Relaxed surfaces of Li2MgTlSbSe4 (P63mc)

Miller indices refer to the conventional cell with roughly a = 4.2 Å, c = 28.7 Å. A slab's termination, or an adsorbate's site, needn't be the most stable one. Unless it was free, the lattice is the bulk crystal's, which may come from another functional.

A (0001) slab (8 Li, 4 Mg, 4 Sb, 16 Se and 4 Tl atoms), relaxed in r2SCAN+rVV10 with the first 26 atoms held:
36
Lattice="4.1603 0 0 0 7.2058 0 0 0 43.1311" pbc="T T F"
Se 0 2.402 12.478
Se 2.08 6.005 12.478
Li 2.08 1.201 14.328
Li 0 4.804 14.328
Se 0 0 15.604
Se 2.08 3.603 15.604
Li 0 2.402 16.226
Li 2.08 6.005 16.226
Mg 0 0 18.171
Mg 2.08 3.603 18.171
Se 0 2.402 19.039
Se 2.08 6.005 19.039
Tl 2.08 1.201 21.566
Tl 0 4.804 21.566
Se 0 2.402 23.61
Se 2.08 6.005 23.61
Sb 0 0 25.281
Sb 2.08 3.603 25.281
Se 2.08 1.201 26.843
Se 0 4.804 26.843
Li 0 2.402 28.693
Li 2.08 6.005 28.693
Se 0 0 29.969
Se 2.08 3.603 29.969
Li 2.08 1.201 30.591
Li 0 4.804 30.591
Tl 2.08 6.001 7.392
Se 2.08 1.164 9.226
Se 0 4.829 9.252
Sb 0 0.024 10.751
Sb 2.08 3.676 11.014
Mg 2.08 3.631 32.497
Mg 0 7.196 32.546
Se 2.08 1.231 33.44
Se 0 4.793 33.417
Tl 0 2.648 35.518

A (10-10) slab (12 Li, 6 Mg, 6 Sb, 24 Se and 6 Tl atoms), relaxed in r2SCAN+rVV10 with the first 18 atoms held:
54
Lattice="4.1603 0 0 0 28.7311 0 0 0 26.4097" pbc="T T F"
Tl 2.08 2.535 12.004
Se 2.08 7.813 12.004
Li 2.08 11.561 12.004
Se 2.08 14.374 12.004
Se 2.08 18.945 12.004
Li 2.08 24.029 12.004
Sb 0 6.251 13.205
Se 0 10.939 13.205
Mg 0 13.506 13.205
Sb 0 20.616 13.205
Se 0 25.305 13.205
Mg 0 27.872 13.205
Se 2.08 0.009 14.406
Se 2.08 4.58 14.406
Li 2.08 9.663 14.406
Tl 2.08 16.901 14.406
Se 2.08 22.179 14.406
Li 2.08 25.927 14.406
Tl 2.08 16.724 7.172
Li 0 11.813 8.291
Se 0 14.515 8.298
Se 0 18.732 8.516
Se 0 7.916 8.745
Li 0 23.907 8.94
Se 2.08 25.255 9.431
Se 2.08 11.131 9.501
Mg 2.08 13.665 9.541
Sb 2.08 6.489 9.716
Sb 2.08 20.294 9.695
Mg 2.08 27.695 9.769
Li 0 9.832 10.481
Se 0 22.103 10.643
Se 0 28.687 10.679
Tl 0 16.736 10.836
Li 0 25.856 10.813
Se 0 4.584 11.131
Se 0 18.95 15.279
Tl 0 2.371 15.573
Li 0 11.491 15.597
Se 0 14.321 15.731
Se 0 7.738 15.766
Li 0 24.197 15.928
Mg 2.08 13.329 16.64
Sb 2.08 5.928 16.715
Sb 2.08 20.855 16.694
Se 2.08 25.497 16.909
Mg 2.08 28.03 16.869
Se 2.08 10.89 16.979
Li 0 9.541 17.47
Se 0 22.282 17.665
Se 0 4.366 17.894
Se 0 0.149 18.112
Li 0 26.178 18.118
Tl 2.08 2.359 19.238

A (0001) slab (4 Li, 2 Mg, 2 Sb, 8 Se and 2 Tl atoms), relaxed in r2SCAN+rVV10 with the first 11 atoms held:
18
Lattice="4.1603 0 0 -2.0801 3.6029 0 0 0 40.6042" pbc="T T F"
Se 0 2.402 12.478
Li 2.08 1.201 14.328
Se 0 0 15.604
Li 0 2.402 16.226
Mg 0 0 18.171
Se 0 2.402 19.039
Tl 2.08 1.201 21.566
Se 0 2.402 23.61
Sb 0 0 25.281
Se 2.08 1.201 26.843
Li 0 2.402 28.693
Tl 0 2.402 7.394
Se 2.08 1.201 9.24
Sb 0 0 10.972
Se 0 0 29.805
Li 2.08 1.201 30.578
Mg 0 0 32.509
Se 2.08 1.201 33.167

A (10-14) slab (16 Li, 8 Mg, 8 Sb, 32 Se and 8 Tl atoms), relaxed in r2SCAN+rVV10 with the first 30 atoms held:
72
Lattice="4.1603 0 0 0 32.143 0 0 0 27.7485" pbc="T T F"
Li 2.08 4.868 11.717
Se 2.08 10.156 11.682
Tl 0 12.953 11.741
Se 0 2.676 11.961
Sb 2.08 0.741 12.333
Sb 2.08 16.812 12.333
Mg 0 8.842 12.366
Mg 0 24.913 12.366
Li 2.08 22.636 12.567
Se 0 30.852 12.658
Li 0 20.401 12.79
Tl 2.08 28.486 12.815
Li 0 6.026 13.641
Se 2.08 14.242 13.731
Se 2.08 25.151 13.829
Se 0 17.671 14.108
Se 2.08 4.932 14.435
Se 2.08 21.003 14.435
Li 0 3.253 14.937
Se 0 8.541 14.902
Tl 2.08 11.338 14.962
Se 2.08 1.061 15.181
Mg 2.08 7.226 15.587
Sb 0 15.197 15.554
Mg 2.08 23.298 15.587
Sb 0 31.269 15.554
Li 0 21.021 15.788
Se 2.08 29.237 15.878
Li 2.08 18.786 16.01
Tl 0 26.871 16.035
Li 0 9.54 7.256
Se 2.08 17.493 7.476
Se 2.08 24.03 7.946
Se 2.08 8.287 7.96
Tl 2.08 14.498 8.258
Se 0 11.869 8.444
Li 0 6.801 8.583
Li 0 23.761 8.944
Se 2.08 4.301 9.123
Mg 2.08 10.611 9.147
Sb 0 18.192 9.087
Sb 0 2.537 9.302
Mg 2.08 25.95 9.437
Se 2.08 0.336 9.602
Tl 0 30.328 9.579
Li 2.08 22.182 9.754
Li 2.08 7.733 10.412
Se 0 15.868 10.456
Se 0 26.849 10.629
Se 0 6.589 11.249
Se 2.08 19.181 11.163
Se 0 22.607 11.225
Li 2.08 3.813 16.653
Se 0 12.707 16.994
Se 0 23.58 17.059
Se 2.08 16.117 17.363
Se 0 3.229 17.757
Se 0 19.414 17.796
Li 2.08 1.263 17.927
Tl 0 9.8 17.857
Se 2.08 7.072 18.181
Se 0 31.631 18.226
Mg 0 5.631 18.271
Sb 2.08 29.46 18.562
Li 0 17.041 18.672
Sb 2.08 14.003 18.948
Se 0 27.661 18.94
Mg 0 21.792 18.953
Li 2.08 19.745 19.168
Tl 2.08 24.849 19.308
Se 0 15.114 20.334
Se 2.08 21.982 20.333

A (21-30) slab (32 Li, 16 Mg, 16 Sb, 64 Se and 16 Tl atoms), relaxed in r2SCAN+rVV10 with the first 66 atoms held:
144
Lattice="11.0071 0 0 0 28.7311 0 0 0 27.1099" pbc="T T F"
Se 1.572 0.009 11.285
Se 1.572 4.58 11.285
Li 1.572 9.663 11.285
Tl 1.572 16.901 11.285
Se 1.572 22.179 11.285
Li 1.572 25.927 11.285
Tl 3.931 2.535 11.739
Se 3.931 7.813 11.739
Li 3.931 11.561 11.739
Se 3.931 14.374 11.739
Se 3.931 18.945 11.739
Li 3.931 24.029 11.739
Sb 6.29 6.251 12.193
Se 6.29 10.939 12.193
Mg 6.29 13.506 12.193
Sb 6.29 20.616 12.193
Se 6.29 25.305 12.193
Mg 6.29 27.872 12.193
Se 8.648 0.009 12.647
Se 8.648 4.58 12.647
Li 8.648 9.663 12.647
Tl 8.648 16.901 12.647
Se 8.648 22.179 12.647
Li 8.648 25.927 12.647
Tl 0 2.535 13.101
Se 0 7.813 13.101
Li 0 11.561 13.101
Se 0 14.374 13.101
Se 0 18.945 13.101
Li 0 24.029 13.101
Sb 2.359 6.251 13.555
Se 2.359 10.939 13.555
Mg 2.359 13.506 13.555
Sb 2.359 20.616 13.555
Se 2.359 25.305 13.555
Mg 2.359 27.872 13.555
Se 4.717 0.009 14.009
Se 4.717 4.58 14.009
Li 4.717 9.663 14.009
Tl 4.717 16.901 14.009
Se 4.717 22.179 14.009
Li 4.717 25.927 14.009
Tl 7.076 2.535 14.463
Se 7.076 7.813 14.463
Li 7.076 11.561 14.463
Se 7.076 14.374 14.463
Se 7.076 18.945 14.463
Li 7.076 24.029 14.463
Sb 9.435 6.251 14.917
Se 9.435 10.939 14.917
Mg 9.435 13.506 14.917
Sb 9.435 20.616 14.917
Se 9.435 25.305 14.917
Mg 9.435 27.872 14.917
Se 0.786 0.009 15.371
Se 0.786 4.58 15.371
Li 0.786 9.663 15.371
Tl 0.786 16.901 15.371
Se 0.786 22.179 15.371
Li 0.786 25.927 15.371
Tl 3.145 2.535 15.825
Se 3.145 7.813 15.825
Li 3.145 11.561 15.825
Se 3.145 14.374 15.825
Se 3.145 18.945 15.825
Li 3.145 24.029 15.825
Tl 2.525 16.617 6.946
Li 4.717 11.667 7.493
Se 4.722 14.367 7.466
Se 4.573 18.669 7.754
Se 7.132 11.003 8.062
Mg 6.847 13.444 8.33
Tl 9.804 16.71 8.406
Sb 7.325 20.758 8.464
Se 9.413 22.271 8.767
Li 0.885 11.711 8.944
Se 0.807 14.391 8.853
Li 9.074 9.587 8.998
Se 0.835 18.87 9.015
Sb 3.184 20.081 9.347
Se 0.825 7.95 9.385
Se 3.211 11.023 9.386
Mg 3.211 13.599 9.382
Li 0.951 24.023 9.456
Se 3.169 25.313 9.466
Sb 2.998 6.226 9.83
Tl 5.541 16.741 9.849
Li 5.591 25.916 9.839
Mg 3.391 27.76 9.825
Se 5.71 28.62 9.831
Li 5.563 10.041 9.856
Se 5.718 22.197 9.899
Se 5.481 4.642 10.092
Tl 7.566 2.603 10.156
Se 7.891 18.938 10.29
Li 7.928 11.656 10.399
Se 7.943 14.406 10.378
Se 7.976 7.979 10.636
Li 8.098 23.683 10.622
Se 10.182 25.347 10.749
Se 10.296 11.04 10.762
Mg 10.358 13.587 10.771
Sb 10.165 6.552 10.86
Sb 10.345 20.687 10.859
Mg 10.296 27.774 11.045
Mg 5.428 13.408 16.064
Sb 5.559 20.917 16.25
Sb 5.379 6.322 16.25
Se 5.428 25.405 16.348
Mg 5.366 27.953 16.339
Se 5.543 10.981 16.36
Li 7.626 9.317 16.488
Se 7.748 22.345 16.474
Se 7.782 0.041 16.732
Li 7.797 26.022 16.711
Se 7.834 4.572 16.82
Tl 8.159 16.969 16.954
Se 10.243 19.007 17.018
Se 10.007 7.831 17.211
Tl 10.183 2.375 17.26
Li 10.133 11.551 17.271
Mg 1.326 13.395 17.285
Se 10.014 14.254 17.279
Sb 1.719 20.591 17.28
Li 10.161 24.406 17.254
Se 1.548 10.947 17.644
Li 3.766 9.657 17.654
Se 3.892 22.316 17.725
Se 1.506 25.388 17.724
Mg 1.506 27.964 17.728
Sb 1.533 5.715 17.763
Se 3.883 4.505 18.095
Li 6.65 23.953 18.111
Li 3.833 26.076 18.166
Se 3.91 0.026 18.257
Se 6.311 7.905 18.343
Sb 8.4 6.393 18.646
Tl 5.92 2.344 18.704
Mg 8.878 27.809 18.78
Se 8.593 25.369 19.047
Se 0.144 4.304 19.356
Se 11.002 0.002 19.643
Li 0 26.033 19.617
Tl 2.193 2.251 20.164

A (0001) slab (12 Li, 6 Mg, 6 Sb, 24 Se and 6 Tl atoms), relaxed in r2SCAN+rVV10 with the first 39 atoms held:
54
Lattice="7.2058 0 0 3.6029 6.2404 0 0 0 43.1311" pbc="T T F"
Se 2.402 0 12.478
Se 6.005 2.08 12.478
Se 2.402 4.16 12.478
Li 4.804 0 14.328
Li 1.201 2.08 14.328
Li 4.804 4.16 14.328
Se 0 0 15.604
Se 3.603 2.08 15.604
Se 7.206 4.16 15.604
Li 2.402 0 16.226
Li 6.005 2.08 16.226
Li 2.402 4.16 16.226
Mg 0 0 18.171
Mg 3.603 2.08 18.171
Mg 7.206 4.16 18.171
Se 2.402 0 19.039
Se 6.005 2.08 19.039
Se 2.402 4.16 19.039
Tl 4.804 0 21.566
Tl 1.201 2.08 21.566
Tl 4.804 4.16 21.566
Se 2.402 0 23.61
Se 6.005 2.08 23.61
Se 2.402 4.16 23.61
Sb 0 0 25.281
Sb 3.603 2.08 25.281
Sb 7.206 4.16 25.281
Se 4.804 0 26.843
Se 1.201 2.08 26.843
Se 4.804 4.16 26.843
Li 2.402 0 28.693
Li 6.005 2.08 28.693
Li 2.402 4.16 28.693
Se 0 0 29.969
Se 3.603 2.08 29.969
Se 7.206 4.16 29.969
Li 4.804 0 30.591
Li 1.201 2.08 30.591
Li 4.804 4.16 30.591
Tl 2.402 0 7.433
Tl 2.402 4.16 7.433
Se 1.211 2.08 9.24
Se 4.799 4.169 9.24
Se 8.402 6.232 9.24
Sb 3.59 2.08 10.921
Sb 7.213 4.172 10.921
Sb 3.61 6.229 10.921
Mg 3.579 2.08 32.544
Mg 7.218 4.181 32.544
Mg 3.615 6.22 32.544
Se 4.819 0.026 33.394
Se 8.377 2.08 33.394
Se 4.819 4.134 33.394
Tl 6.005 2.08 35.389
